Relaxed surfaces of MnSe2Cs2 (Ibam)

Miller indices refer to the conventional cell with roughly a = 37.5 Å, b = 14.2 Å, c = 6.6 Å. A slab's termination, or an adsorbate's site, needn't be the most stable one. Unless it was free, the lattice is the bulk crystal's, which may come from another functional.

A (231) slab (48 Cs, 24 Mn and 48 Se atoms), relaxed in r2SCAN+rVV10 with the first 40 atoms held:
120
Lattice="20.0184 0 0 8.3527 22.8479 0 0 0 27.4657" pbc="T T F"
Mn 15.381 4.234 12.027
Se 8.492 11.822 11.969
Se 17.418 5.771 12.154
Se 6.991 7.863 12.21
Cs 12.398 10.851 12.209
Cs 20.962 4.925 12.323
Cs 12.036 2.63 12.361
Mn 9.013 9.378 12.374
Se 15.884 1.767 12.467
Se 16.446 21.92 12.737
Cs 8.28 15.226 12.985
Cs 11.185 18.708 13.008
Cs 20.25 20.984 12.956
Se 14.882 17.874 13.116
Mn 16.898 19.446 13.202
Mn 2.177 1.742 13.549
Se 15.452 9.303 13.49
Cs 10.376 6.169 13.599
Se 4.171 3.292 13.673
Cs 19.196 8.387 13.699
Cs 18.916 0.21 13.767
Se 13.923 5.304 13.793
Cs 7.718 2.427 13.867
Mn 15.917 6.854 13.916
Se 10.995 22.142 13.976
Mn 9.549 11.998 14.263
Se 11.565 13.57 14.35
Cs 6.197 10.46 14.509
Cs 15.262 12.736 14.458
Cs 18.167 16.218 14.481
Se 10.001 9.524 14.729
Se 22.228 6.829 14.999
Cs 17.15 3.672 15.142
Cs 6.058 5.966 15.105
Mn 17.434 22.066 15.092
Se 11.103 0.733 15.256
Se 20.695 2.825 15.311
Cs 14.049 20.593 15.257
Mn 2.713 4.363 15.439
Se 17.955 19.622 15.496
Se 7.555 6.582 8.216
Cs 11.258 5.52 8.337
Cs 8.419 22.548 8.448
Se 6.309 2.39 8.597
Cs 19.387 20.137 8.655
Se 16.506 0.104 8.769
Mn 7.697 4.267 8.933
Cs 26.04 18.523 8.947
Mn 22.837 21.588 8.862
Se 15.706 16.729 8.98
Cs 7.342 9.848 9.2
Se 22.636 19.186 9.195
Cs 10.443 13.323 9.254
Cs 19.48 16.028 9.382
Se 14.388 4.016 9.711
Se 13.976 12.707 9.685
Cs 18.01 3.173 9.77
Mn 15.635 14.45 9.82
Se 12.719 0.099 9.942
Cs 9.193 0.943 9.854
Se 11.347 20.779 9.918
Se 9.431 16.766 9.956
Cs 14.802 19.934 10.031
Mn 14.817 1.545 10.091
Mn 9.536 19.156 10.166
Mn 8.54 6.745 10.518
Se 10.524 8.334 10.583
Cs 4.959 5.262 10.698
Cs 16.831 11.025 10.737
Cs 14.087 7.368 10.754
Se 9.146 4.295 10.981
Cs 4.845 0.722 11.212
Se 1.088 1.552 11.242
Cs 12.731 15.745 11.232
Mn 16.481 16.84 11.364
Se 18.435 18.403 11.529
Se 7.855 20.407 11.509
Se 17.285 14.37 11.675
Mn 9.922 21.937 11.659
Cs 24.369 21.156 11.874
Cs 22.096 10.288 15.592
Mn 16.525 9.507 15.807
Se 9.162 17.075 15.791
Se 8.011 13.041 15.937
Se 18.592 11.037 15.957
Mn 9.966 14.604 16.102
Se 17.006 7.044 16.224
Cs 13.716 15.699 16.234
Cs 13.249 7.874 16.253
Se 8.948 4.301 16.484
Cs 4.007 1.228 16.711
Cs 9.616 20.419 16.728
Cs 13.135 3.335 16.768
Se 7.57 0.262 16.883
Mn 9.554 1.851 16.948
Mn 16.911 12.288 17.3
Mn 3.278 7.052 17.375
Cs 11.645 11.51 17.435
Se 5.375 8.497 17.523
Se 15.1 10.666 17.547
Se 17.016 14.678 17.51
Cs 8.902 7.653 17.612
Mn 10.812 16.994 17.646
Cs 20.103 5.424 17.696
Se 3.706 4.581 17.755
Se 12.471 18.738 17.781
Cs 6.966 15.416 18.084
Cs 16.004 18.122 18.212
Se 23.83 12.258 18.271
Cs 19.105 21.597 18.265
Mn 10.397 4.329 18.532
Cs 20.426 12.921 18.519
Se 10.741 14.715 18.486
Mn 3.61 9.856 18.604
Se 21.607 8.492 18.697
Cs 7.059 11.307 18.81
Se 11.785 6.206 18.869
Cs 18.027 8.896 19.018
Cs 6.836 3.076 19.128
Se 10.539 2.015 19.25
